Relaxed structures: P63/mmc Ti2AlC(0001) on P63/mcm Hf5Si3(0001)

7 cells of Ti2AlC(0001) on 1 of Hf5Si3(0001), with [5-4-10] along [11-20]; the film is strained by −2.8% and −2.8% in the plane and +1.5% along its normal. The learned potential PET-MAD placed the film on the substrate, for up to three pairs of terminations. DFT then relaxed up to 6 Å on each side of the interface, with the rest of the substrate held and the rest of the film rigid, and the same atoms of each slab alone.

The interface (14 Al, 14 C, 25 Hf, 15 Si and 28 Ti atoms), relaxed in r2SCAN+rVV10:
96
Lattice="7.8458 0 0 -3.9229 6.7946 0 0 0 40.32" pbc="T T F"
Hf 3.925 2.274 7.156
Hf -0.007 4.535 7.155
Si 3.112 0.004 8.471
Si -1.552 2.695 8.476
Si 2.367 4.103 8.475
Hf 5.887 0.003 8.691
Hf 0.982 1.697 8.689
Hf -2.944 5.105 8.689
Hf 3.925 2.264 9.877
Hf -0.001 4.53 9.877
Hf 1.988 0 11.289
Si 4.784 -0.001 11.296
Hf 6.851 1.722 11.289
Si 1.532 2.652 11.293
Si -2.39 4.141 11.296
Hf 2.928 5.07 11.289
Hf 3.923 2.265 12.651
Hf 0 4.53 12.651
Si 3.064 0 14.015
Hf 5.865 0 14.015
Hf 0.991 1.716 14.015
Si -1.532 2.654 14.015
Si 2.391 4.141 14.015
Hf -2.932 5.079 14.015
Hf 3.924 2.265 15.386
Hf 0 4.532 15.423
Si 1.533 2.675 16.73
Si -2.373 4.131 16.73
Si 0.841 6.787 16.731
Hf 2.001 0.009 16.765
Hf 6.839 1.73 16.763
Hf 2.928 5.058 16.762
Hf 3.923 2.264 18.165
Hf 0 4.534 18.383
Hf 0.927 1.642 19.262
Hf -2.967 5.174 19.259
Hf 2.044 6.784 19.261
Si 3.099 0.067 19.549
Si 2.432 4.083 19.547
Si 6.237 2.658 19.551
Ti 3.929 2.277 21.449
Ti 1.654 0.308 21.747
Ti 6.766 1.292 21.746
Ti 1.115 3.265 21.719
Ti -1.656 4.218 21.719
Ti 3.357 5.228 21.745
Ti 0.553 6.14 21.72
C 5.037 0.983 22.852
C 2.252 1.961 22.85
C -0.557 2.926 22.928
C 4.491 3.885 22.851
C 1.683 4.863 22.927
C -1.115 5.835 22.929
C 0.003 0.011 22.97
Ti 3.368 0.685 24.029
Ti 5.585 2.589 24.028
Ti 2.827 3.557 24.029
Ti 0.58 1.644 24.09
Ti 0.004 4.541 24.087
Ti -2.794 5.492 24.09
Ti 2.224 6.489 24.09
Al 1.685 0.334 26.365
Al 6.729 1.305 26.365
Al 3.926 2.275 26.365
Al 1.124 3.246 26.365
Al -1.678 4.217 26.365
Al 3.366 5.187 26.365
Al 0.564 6.158 26.365
Ti 3.363 0.66 28.636
Ti 0.561 1.631 28.636
Ti 5.605 2.602 28.636
Ti 2.803 3.572 28.636
Ti 0.001 4.543 28.636
Ti -2.801 5.514 28.636
Ti 2.242 6.485 28.636
C -0.001 0.014 29.807
C 5.043 0.985 29.807
C 2.241 1.955 29.807
C -0.561 2.926 29.807
C 4.483 3.897 29.807
C 1.681 4.867 29.807
C -1.122 5.838 29.807
Ti 1.681 0.337 30.99
Ti 6.724 1.308 30.99
Ti 3.922 2.279 30.99
Ti 1.12 3.249 30.99
Ti -1.682 4.22 30.99
Ti 3.362 5.191 30.99
Ti 0.56 6.161 30.99
Al 3.363 0.666 33.249
Al 0.561 1.637 33.249
Al 5.605 2.608 33.249
Al 2.803 3.578 33.249
Al 0.001 4.549 33.249
Al -2.801 5.52 33.249
Al 2.242 6.49 33.249

The strained slab of P63/mmc Ti2AlC(0001) alone (14 Al, 14 C and 28 Ti atoms), relaxed in r2SCAN+rVV10:
56
Lattice="7.8458 0 0 -3.9229 6.7946 0 0 0 25.6" pbc="T T F"
Ti 1.686 0.341 7.031
Ti 6.73 1.312 7.031
Ti 3.928 2.282 7.031
Ti 1.125 3.253 7.031
Ti -1.677 4.223 7.031
Ti 3.367 5.194 7.031
Ti 0.565 6.165 7.031
C 0.004 0.017 8.191
C 5.047 0.988 8.191
C 2.245 1.958 8.191
C -0.557 2.929 8.191
C 4.487 3.9 8.191
C 1.685 4.87 8.191
C -1.117 5.841 8.191
Ti 3.366 0.664 9.377
Ti 0.564 1.635 9.377
Ti 5.607 2.605 9.377
Ti 2.805 3.576 9.377
Ti 0.003 4.547 9.377
Ti -2.799 5.517 9.377
Ti 2.245 6.488 9.377
Al 1.684 0.339 11.673
Al 6.728 1.31 11.673
Al 3.926 2.281 11.673
Al 1.124 3.251 11.673
Al -1.678 4.222 11.673
Al 3.365 5.193 11.673
Al 0.563 6.163 11.673
Ti 3.363 0.666 13.944
Ti 0.561 1.636 13.944
Ti 5.604 2.607 13.944
Ti 2.802 3.578 13.944
Ti 0 4.548 13.944
Ti -2.802 5.519 13.944
Ti 2.242 6.49 13.944
C -0.001 0.019 15.115
C 5.042 0.99 15.115
C 2.24 1.961 15.115
C -0.562 2.931 15.115
C 4.482 3.902 15.115
C 1.68 4.872 15.115
C -1.122 5.843 15.115
Ti 1.68 0.343 16.298
Ti 6.724 1.313 16.298
Ti 3.922 2.284 16.298
Ti 1.12 3.255 16.298
Ti -1.682 4.225 16.298
Ti 3.361 5.196 16.298
Ti 0.559 6.167 16.298
Al 3.363 0.672 18.557
Al 0.561 1.642 18.557
Al 5.604 2.613 18.557
Al 2.803 3.583 18.557
Al 0 4.554 18.557
Al -2.802 5.525 18.557
Al 2.242 6.496 18.557

The interface (14 Al, 14 C, 25 Hf, 15 Si and 28 Ti atoms), relaxed in r2SCAN+rVV10:
96
Lattice="7.8458 0 0 -3.9229 6.7946 0 0 0 40.32" pbc="T T F"
Hf 3.921 2.276 6.969
Si 3.115 0.045 8.265
Si 6.253 2.673 8.269
Si 2.405 4.081 8.275
Hf 5.927 0.002 8.464
Hf 0.963 1.666 8.462
Hf -2.965 5.138 8.464
Hf -0.004 4.531 9.474
Hf 3.924 2.264 9.681
Hf 1.989 0.004 11.032
Hf 6.845 1.721 11.031
Si 1.515 2.664 11.026
Si -2.373 4.148 11.026
Hf 2.929 5.066 11.03
Si 0.856 6.774 11.027
Hf 3.922 2.263 12.392
Hf -0.002 4.529 12.372
Si 3.064 0 13.757
Hf 5.865 0 13.757
Hf 0.991 1.716 13.757
Si -1.532 2.654 13.757
Si 2.391 4.141 13.757
Hf -2.932 5.079 13.757
Hf 3.924 2.265 15.099
Hf 0 4.53 15.13
Hf -0.983 1.717 16.488
Si 1.513 2.658 16.487
Si -2.376 4.157 16.487
Hf 2.93 5.085 16.49
Hf -1.944 6.789 16.488
Si 0.866 6.775 16.486
Hf 3.926 2.261 17.748
Hf 0.002 4.531 17.956
Hf 5.915 0.04 19.162
Hf 1.003 1.654 19.163
Hf 4.857 5.103 19.163
Si -1.427 2.806 19.513
Si 2.209 4.156 19.517
Si -0.776 6.629 19.516
Hf 3.924 2.267 20.169
Ti 0.005 4.533 21.677
Ti -0.618 1.59 21.842
Ti 2.862 5.464 21.843
Ti -2.232 6.542 21.843
Ti 4.488 0.591 22.003
Ti 2.195 2.62 22.002
Ti 5.1 3.59 22.003
C 0.005 0.002 23.046
C 0.517 2.924 23.058
C -1.644 4.892 23.059
C 1.142 5.78 23.059
C 2.797 0.981 23.155
C 5.606 1.931 23.155
C 3.38 3.889 23.154
Ti 6.185 0.295 24.257
Ti 1.092 1.299 24.258
Ti 3.928 2.268 24.32
Ti -1.1 3.256 24.252
Ti 1.663 4.211 24.251
Ti 4.508 5.208 24.257
Ti -0.546 6.129 24.251
Al 4.487 0.648 26.565
Al -0.556 1.619 26.565
Al 2.246 2.59 26.565
Al 5.048 3.56 26.565
Al 0.004 4.531 26.565
Al 2.806 5.502 26.565
Al -2.237 6.472 26.565
Ti 6.173 0.324 28.836
Ti 1.129 1.294 28.836
Ti 3.931 2.265 28.836
Ti -1.113 3.236 28.836
Ti 1.689 4.206 28.836
Ti 4.491 5.177 28.836
Ti -0.552 6.148 28.836
C 2.811 0.97 30.007
C 5.613 1.941 30.007
C 0.57 2.911 30.007
C 3.372 3.882 30.007
C -1.672 4.853 30.007
C 1.13 5.823 30.007
C -3.914 6.794 30.007
Ti 4.492 0.647 31.19
Ti -0.551 1.617 31.19
Ti 2.251 2.588 31.19
Ti 5.053 3.558 31.19
Ti 0.009 4.529 31.19
Ti 2.811 5.5 31.19
Ti -2.233 6.471 31.19
Al 6.178 0.327 33.449
Al 1.134 1.298 33.449
Al 3.936 2.268 33.449
Al -1.108 3.239 33.449
Al 1.694 4.21 33.449
Al 4.496 5.18 33.449
Al -0.547 6.151 33.449

The interface (14 Al, 14 C, 25 Hf, 15 Si and 28 Ti atoms), relaxed in r2SCAN+rVV10:
96
Lattice="7.8458 0 0 -3.9229 6.7946 0 0 0 38.4" pbc="T T F"
Si 3.053 0.001 6.739
Si -1.523 2.64 6.736
Si 2.4 4.156 6.738
Hf 5.935 0.001 6.809
Hf 0.961 1.66 6.806
Hf -2.965 5.14 6.808
Hf 3.923 2.266 7.859
Hf -0.003 4.529 7.858
Hf 1.981 0.001 9.427
Si 4.772 0 9.374
Hf 6.853 1.718 9.429
Si 1.536 2.66 9.373
Si -2.386 4.133 9.375
Hf 2.929 5.074 9.428
Hf 3.923 2.264 10.732
Hf -0.001 4.529 10.732
Si 3.064 0 12.118
Hf 5.865 0 12.118
Hf 0.991 1.716 12.118
Si -1.532 2.654 12.118
Si 2.391 4.141 12.118
Hf -2.932 5.079 12.118
Hf 3.923 2.265 13.482
Hf 0 4.53 13.482
Hf 6.862 1.7 14.83
Hf 2.939 5.093 14.837
Hf -1.962 6.793 14.833
Si 1.537 2.672 14.865
Si -2.376 4.124 14.875
Si 0.837 6.791 14.87
Hf 3.918 2.267 16.208
Hf 0.003 4.528 16.22
Si -1.577 2.731 17.422
Si 2.342 4.067 17.448
Si -0.768 6.792 17.432
Hf 5.925 0.013 17.609
Hf 0.963 1.649 17.604
Hf 4.871 5.131 17.604
Hf 3.925 2.284 18.989
Hf -0.005 4.515 19.082
Al 2.425 0.095 19.902
Al 6.558 2.047 19.895
Al 2.754 4.65 19.947
Al 3.919 6.781 20.164
Al 1.333 2.474 20.309
Al -2.419 4.396 20.313
Al 1.058 6.714 20.294
Ti 3.869 2.201 22.332
Ti -1.154 3.19 22.427
Ti 1.616 4.159 22.434
Ti -0.611 6.064 22.414
Ti 6.176 0.281 22.535
Ti 1.065 1.184 22.532
Ti 4.382 5.15 22.534
C 4.432 0.596 23.599
C 2.203 2.526 23.609
C 4.985 3.49 23.602
C -0.051 4.472 23.601
C -0.597 1.581 23.675
C 2.728 5.44 23.683
C -2.279 6.39 23.669
Ti 2.77 0.915 24.789
Ti 5.54 1.892 24.789
Ti 0.528 2.866 24.804
Ti 3.312 3.803 24.795
Ti -1.731 4.772 24.801
Ti 1.048 5.775 24.802
Ti 3.876 6.736 24.849
Al 6.114 0.264 27.103
Al 1.071 1.234 27.103
Al 3.873 2.205 27.103
Al -1.171 3.175 27.103
Al 1.631 4.146 27.103
Al 4.433 5.117 27.103
Al -0.61 6.088 27.103
Ti 2.753 0.91 29.378
Ti 5.555 1.881 29.378
Ti 0.511 2.852 29.378
Ti 3.313 3.822 29.378
Ti -1.731 4.793 29.378
Ti 1.071 5.764 29.378
Ti 3.873 6.735 29.378
C 4.433 0.586 30.547
C -0.611 1.556 30.547
C 2.192 2.527 30.547
C 4.993 3.498 30.547
C -0.05 4.469 30.547
C 2.752 5.439 30.547
C -2.292 6.41 30.547
Ti 6.112 0.263 31.732
Ti 1.069 1.234 31.732
Ti 3.871 2.204 31.732
Ti -1.173 3.175 31.732
Ti 1.629 4.146 31.732
Ti 4.431 5.116 31.732
Ti -0.613 6.087 31.732

The strained slab of P63/mmc Ti2AlC(0001) alone (14 Al, 14 C and 28 Ti atoms), relaxed in r2SCAN+rVV10:
56
Lattice="7.8458 0 0 -3.9229 6.7946 0 0 0 25.6" pbc="T T F"
Al 2.746 0.914 7.03
Al 5.548 1.885 7.03
Al 0.505 2.856 7.03
Al 3.307 3.826 7.03
Al -1.737 4.797 7.03
Al 1.065 5.768 7.03
Al 3.867 6.738 7.03
Ti 6.109 0.266 9.29
Ti 1.065 1.237 9.29
Ti 3.868 2.208 9.29
Ti -1.176 3.178 9.29
Ti 1.626 4.149 9.29
Ti 4.428 5.12 9.29
Ti -0.616 6.09 9.29
C 4.428 0.59 10.47
C -0.616 1.561 10.47
C 2.186 2.531 10.47
C 4.988 3.502 10.47
C -0.056 4.473 10.47
C 2.746 5.443 10.47
C -2.297 6.414 10.47
Ti 2.746 0.913 11.631
Ti 5.548 1.884 11.631
Ti 0.505 2.855 11.631
Ti 3.307 3.825 11.631
Ti -1.737 4.796 11.631
Ti 1.065 5.767 11.631
Ti 3.867 6.737 11.631
Al 6.107 0.265 13.928
Al 1.063 1.236 13.928
Al 3.865 2.207 13.928
Al -1.178 3.177 13.928
Al 1.624 4.148 13.928
Al 4.426 5.119 13.928
Al -0.618 6.089 13.928
Ti 2.745 0.912 16.202
Ti 5.547 1.883 16.202
Ti 0.503 2.854 16.202
Ti 3.305 3.824 16.202
Ti -1.738 4.795 16.202
Ti 1.064 5.766 16.202
Ti 3.866 6.736 16.202
C 4.426 0.588 17.372
C -0.618 1.558 17.372
C 2.184 2.529 17.372
C 4.986 3.5 17.372
C -0.058 4.47 17.372
C 2.744 5.441 17.372
C -2.299 6.412 17.372
Ti 6.105 0.265 18.556
Ti 1.061 1.236 18.556
Ti 3.863 2.206 18.556
Ti -1.181 3.177 18.556
Ti 1.621 4.147 18.556
Ti 4.424 5.118 18.556
Ti -0.62 6.089 18.556
